Relaxed structures from a DFT study of Al(CH3CH(CH2)CH3) adsorbed on Al/Ni-terminated NiAl(110)

They can include metastable forms and reference structures, such as a clean host or a free molecule. Learned potentials proposed many of the starting structures, and made any amorphous part.

A slab (Al33C4H9Ni32), relaxed in rev-vdW-DF2 with the first 32 atoms held:
78
Lattice="9.9787 0 0 -3.3262 9.408 0 0 0 25" pbc="T T F"
Ni 0 0 6
Al 2.495 0 6
Ni 4.989 0 6
Al 7.484 0 6
Al -0.832 2.352 6
Ni 1.663 2.352 6
Al 4.158 2.352 6
Ni 6.652 2.352 6
Ni -1.663 4.704 6
Al 0.832 4.704 6
Ni 3.326 4.704 6
Al 5.821 4.704 6
Al -2.495 7.056 6
Ni 0 7.056 6
Al 2.495 7.056 6
Ni 4.989 7.056 6
Al 0.832 1.176 8.037
Ni 3.326 1.176 8.037
Al 5.821 1.176 8.037
Ni 8.316 1.176 8.037
Ni 0 3.528 8.037
Al 2.495 3.528 8.037
Ni 4.989 3.528 8.037
Al 7.484 3.528 8.037
Al -0.832 5.88 8.037
Ni 1.663 5.88 8.037
Al 4.158 5.88 8.037
Ni 6.653 5.88 8.037
Ni -1.663 8.232 8.037
Al 0.832 8.232 8.037
Ni 3.326 8.232 8.037
Al 5.821 8.232 8.037
Ni 4.998 0.002 10.039
Ni 9.972 0.008 10.037
Ni 6.665 2.349 10.042
Ni 1.653 2.356 10.036
Al 4.159 2.353 10.05
Ni -1.657 4.693 10.042
Ni 3.318 4.703 10.037
Ni 0.001 7.047 10.039
Ni 4.988 7.065 10.038
Al 7.484 0.001 10.071
Al -0.832 2.352 10.057
Al 0.831 4.704 10.07
Al 5.813 4.71 10.056
Al -2.495 7.055 10.05
Al 2.494 7.057 10.072
Al -0.822 9.401 10.054
Ni 3.36 1.178 11.974
Ni 8.331 1.2 12.05
Ni -0.016 3.507 12.047
Ni 4.955 3.527 11.977
Ni 1.661 5.878 11.998
Ni 6.642 5.913 11.977
Ni -1.653 8.2 11.974
Ni 3.327 8.235 11.998
Al 0.899 1.129 12.104
Al 7.417 3.575 12.125
Al 5.836 1.185 12.179
Al 2.478 3.52 12.172
Al -0.835 5.862 12.179
Al 4.15 5.886 12.168
Al 0.838 8.227 12.169
Al 5.823 8.251 12.176
Al -0.814 2.345 13.955
H 0.738 0.083 15.209
H 1.929 2.363 15.229
C -0.828 2.348 15.931
H 8.221 1.837 16.239
H -0.936 3.403 16.244
C 0.515 0.222 16.283
C 1.683 2.454 16.302
H 1.605 3.526 16.537
H 6.239 9.081 16.503
C 0.388 1.707 16.628
H -1.992 9.157 16.846
H 2.534 2.04 16.865
H 0.224 1.784 17.721

A slab (Al33C4H9Ni32), relaxed in rev-vdW-DF2 with the first 32 atoms held:
78
Lattice="9.9787 0 0 -3.3262 9.408 0 0 0 25" pbc="T T F"
Ni 0 0 6
Al 2.495 0 6
Ni 4.989 0 6
Al 7.484 0 6
Al -0.832 2.352 6
Ni 1.663 2.352 6
Al 4.158 2.352 6
Ni 6.652 2.352 6
Ni -1.663 4.704 6
Al 0.832 4.704 6
Ni 3.326 4.704 6
Al 5.821 4.704 6
Al -2.495 7.056 6
Ni 0 7.056 6
Al 2.495 7.056 6
Ni 4.989 7.056 6
Al 0.832 1.176 8.037
Ni 3.326 1.176 8.037
Al 5.821 1.176 8.037
Ni 8.316 1.176 8.037
Ni 0 3.528 8.037
Al 2.495 3.528 8.037
Ni 4.989 3.528 8.037
Al 7.484 3.528 8.037
Al -0.832 5.88 8.037
Ni 1.663 5.88 8.037
Al 4.158 5.88 8.037
Ni 6.653 5.88 8.037
Ni -1.663 8.232 8.037
Al 0.832 8.232 8.037
Ni 3.326 8.232 8.037
Al 5.821 8.232 8.037
Ni 0.008 0 10.036
Ni 4.983 0.01 10.039
Ni 1.675 2.349 10.037
Al -0.832 2.351 10.05
Ni 6.642 2.354 10.041
Ni 3.334 4.695 10.039
Ni 8.307 4.702 10.04
Ni 4.991 7.046 10.04
Ni 0 7.064 10.038
Al 4.159 2.353 10.057
Al 0.823 4.71 10.055
Al 5.82 4.702 10.074
Al -2.494 7.055 10.071
Al 2.495 7.056 10.051
Al -0.831 9.407 10.068
Al 4.167 9.401 10.056
Ni 3.34 1.195 12.043
Ni 8.35 1.176 11.976
Ni -0.033 3.527 11.975
Ni 1.653 5.911 11.976
Ni 6.653 5.878 11.998
Ni -1.66 8.234 11.996
Ni 3.338 8.198 11.977
Al 5.889 1.126 12.117
Ni 4.973 3.5 12.056
Al 2.428 3.575 12.114
Al 0.847 1.184 12.169
Al 7.468 3.518 12.18
Al -0.838 5.885 12.17
Al 4.155 5.859 12.178
Al 0.836 8.249 12.177
Al 5.83 8.226 12.169
Al 4.147 2.334 13.956
H 2.388 0.243 15.277
H 1.465 2.67 15.257
C 4.198 2.323 15.931
H 5.061 1.691 16.214
H 4.459 3.352 16.241
C 2.614 0.382 16.349
C 1.729 2.742 16.328
H 1.941 3.8 16.546
H 0.139 9.137 16.596
C 2.926 1.848 16.657
H 1.741 0.031 16.92
H 0.837 2.446 16.901
H 3.112 1.929 17.745

A slab (Al33C4H9Ni32), relaxed in rev-vdW-DF2 with the first 32 atoms held:
78
Lattice="9.9787 0 0 -3.3262 9.408 0 0 0 25" pbc="T T F"
Ni 0 0 6
Al 2.495 0 6
Ni 4.989 0 6
Al 7.484 0 6
Al -0.832 2.352 6
Ni 1.663 2.352 6
Al 4.158 2.352 6
Ni 6.652 2.352 6
Ni -1.663 4.704 6
Al 0.832 4.704 6
Ni 3.326 4.704 6
Al 5.821 4.704 6
Al -2.495 7.056 6
Ni 0 7.056 6
Al 2.495 7.056 6
Ni 4.989 7.056 6
Al 0.832 1.176 8.037
Ni 3.326 1.176 8.037
Al 5.821 1.176 8.037
Ni 8.316 1.176 8.037
Ni 0 3.528 8.037
Al 2.495 3.528 8.037
Ni 4.989 3.528 8.037
Al 7.484 3.528 8.037
Al -0.832 5.88 8.037
Ni 1.663 5.88 8.037
Al 4.158 5.88 8.037
Ni 6.653 5.88 8.037
Ni -1.663 8.232 8.037
Al 0.832 8.232 8.037
Ni 3.326 8.232 8.037
Al 5.821 8.232 8.037
Ni -0.001 0.009 10.039
Ni 1.655 2.361 10.039
Ni 6.661 2.354 10.039
Ni -1.652 4.701 10.04
Ni 3.315 4.707 10.038
Al 5.821 4.704 10.05
Ni 0.006 7.046 10.039
Ni 4.981 7.055 10.037
Ni 1.664 9.4 10.038
Al 2.494 0 10.05
Al 7.484 0.001 10.071
Al 4.166 2.345 10.055
Al -0.832 2.353 10.071
Al 0.831 4.704 10.057
Al 2.494 7.056 10.071
Al 7.475 7.063 10.056
Ni 3.336 1.144 11.976
Ni 8.316 1.178 11.998
Ni 5.023 3.529 11.975
Ni 0.014 3.551 12.049
Ni 1.647 5.856 12.048
Ni 6.618 5.879 11.976
Ni 3.324 8.23 11.997
Ni -1.675 8.265 11.976
Al 2.561 3.481 12.114
Al -0.9 5.929 12.117
Al 0.835 1.195 12.178
Al 5.828 1.17 12.17
Al 7.499 3.538 12.179
Al 4.142 5.872 12.17
Al 0.827 8.214 12.176
Al 5.812 8.237 12.169
Al 0.828 4.703 13.954
H 3.506 4.455 15.272
H 2.481 6.842 15.298
C 0.76 4.684 15.929
H 0.549 3.639 16.222
H -0.135 5.268 16.215
C 3.241 4.371 16.342
C 2.252 6.69 16.367
H 3.075 3.304 16.558
H 1.369 7.303 16.608
C 2.004 5.21 16.667
H 4.116 4.704 16.921
H 3.104 7.077 16.946
H 1.813 5.116 17.754

A slab (Al33C4H9Ni32), relaxed in rev-vdW-DF2 with the first 32 atoms held:
78
Lattice="9.9787 0 0 -3.3262 9.408 0 0 0 25" pbc="T T F"
Ni 0 0 6
Al 2.495 0 6
Ni 4.989 0 6
Al 7.484 0 6
Al -0.832 2.352 6
Ni 1.663 2.352 6
Al 4.158 2.352 6
Ni 6.652 2.352 6
Ni -1.663 4.704 6
Al 0.832 4.704 6
Ni 3.326 4.704 6
Al 5.821 4.704 6
Al -2.495 7.056 6
Ni 0 7.056 6
Al 2.495 7.056 6
Ni 4.989 7.056 6
Al 0.832 1.176 8.037
Ni 3.326 1.176 8.037
Al 5.821 1.176 8.037
Ni 8.316 1.176 8.037
Ni 0 3.528 8.037
Al 2.495 3.528 8.037
Ni 4.989 3.528 8.037
Al 7.484 3.528 8.037
Al -0.832 5.88 8.037
Ni 1.663 5.88 8.037
Al 4.158 5.88 8.037
Ni 6.653 5.88 8.037
Ni -1.663 8.232 8.037
Al 0.832 8.232 8.037
Ni 3.326 8.232 8.037
Al 5.821 8.232 8.037
Ni 4.979 0.004 10.037
Al 7.484 0.001 10.05
Ni 1.669 2.342 10.041
Ni 6.644 2.351 10.037
Ni -1.665 4.713 10.038
Ni 3.327 4.695 10.039
Ni -0.007 7.065 10.037
Ni 4.998 7.058 10.039
Ni -3.315 9.405 10.041
Al 2.494 0 10.057
Al 4.157 2.352 10.071
Al 9.138 2.358 10.056
Al 0.831 4.703 10.05
Al 5.82 4.705 10.072
Al 2.504 7.05 10.054
Al -2.495 7.056 10.071
Ni 3.309 1.154 12.048
Ni 8.28 1.176 11.976
Ni 4.987 3.527 11.998
Ni -0.011 3.561 11.977
Ni 1.673 5.849 11.975
Ni 6.653 5.883 11.998
Ni 3.359 8.234 11.975
Ni -1.649 8.255 12.048
Al 0.763 1.224 12.121
Al 0.898 8.186 12.107
Al 5.804 1.168 12.172
Al 2.491 3.51 12.179
Al 7.475 3.534 12.168
Al -0.83 5.899 12.177
Al 4.164 5.875 12.169
Al 5.835 8.242 12.179
Al -0.826 9.402 13.954
H 0.791 7.214 15.242
H 5.214 0.133 15.279
C 2.45 0.004 15.93
H 2.291 1.054 16.236
H -1.791 8.863 16.221
C 4.945 0.216 16.347
C 0.546 7.345 16.313
H -0.362 6.758 16.521
H 4.815 1.286 16.575
C 0.351 8.824 16.652
H 1.376 6.909 16.889
H 2.477 9.252 16.928
H 0.164 8.896 17.741

A slab (Al33C4H9Ni32), relaxed in rev-vdW-DF2 with the first 32 atoms held:
78
Lattice="9.9787 0 0 -3.3262 9.408 0 0 0 25" pbc="T T F"
Ni 0 0 6
Al 2.495 0 6
Ni 4.989 0 6
Al 7.484 0 6
Al -0.832 2.352 6
Ni 1.663 2.352 6
Al 4.158 2.352 6
Ni 6.652 2.352 6
Ni -1.663 4.704 6
Al 0.832 4.704 6
Ni 3.326 4.704 6
Al 5.821 4.704 6
Al -2.495 7.056 6
Ni 0 7.056 6
Al 2.495 7.056 6
Ni 4.989 7.056 6
Al 0.832 1.176 8.037
Ni 3.326 1.176 8.037
Al 5.821 1.176 8.037
Ni 8.316 1.176 8.037
Ni 0 3.528 8.037
Al 2.495 3.528 8.037
Ni 4.989 3.528 8.037
Al 7.484 3.528 8.037
Al -0.832 5.88 8.037
Ni 1.663 5.88 8.037
Al 4.158 5.88 8.037
Ni 6.653 5.88 8.037
Ni -1.663 8.232 8.037
Al 0.832 8.232 8.037
Ni 3.326 8.232 8.037
Al 5.821 8.232 8.037
Ni 4.978 0.003 10.041
Al 7.483 0 10.049
Ni 1.671 2.344 10.038
Ni 6.644 2.35 10.039
Ni -1.664 4.713 10.038
Ni 3.327 4.695 10.039
Ni -0.007 7.066 10.04
Ni 4.997 7.057 10.037
Ni -3.315 9.406 10.037
Al 2.495 0.001 10.057
Al 4.158 2.351 10.072
Al 9.138 2.359 10.055
Al 0.831 4.705 10.05
Al 5.821 4.704 10.071
Al 2.503 7.05 10.056
Al -2.494 7.056 10.07
Ni 8.282 1.175 11.974
Ni 4.988 3.526 11.998
Ni -0.01 3.56 11.975
Ni 1.674 5.847 11.977
Ni 6.654 5.882 11.997
Ni 3.36 8.233 11.976
Ni -1.648 8.255 12.048
Al 0.765 1.224 12.11
Ni 3.312 1.153 12.051
Al 0.899 8.184 12.119
Al 5.805 1.167 12.179
Al 2.491 3.509 12.178
Al 7.477 3.534 12.17
Al -0.828 5.899 12.178
Al 4.166 5.875 12.168
Al 5.836 8.241 12.169
Al 2.491 0 13.956
H -0.136 0.675 15.214
H 7.166 7.564 15.302
C 2.535 0.027 15.931
H 2.912 1.026 16.217
H -0.011 8.714 16.239
C 0.13 0.747 16.285
C -2.595 7.707 16.375
H 0.466 1.778 16.474
H -1.833 6.965 16.659
C -2.117 9.134 16.652
H 9.184 0.578 16.858
H 6.462 7.479 16.933
H -1.934 9.22 17.741
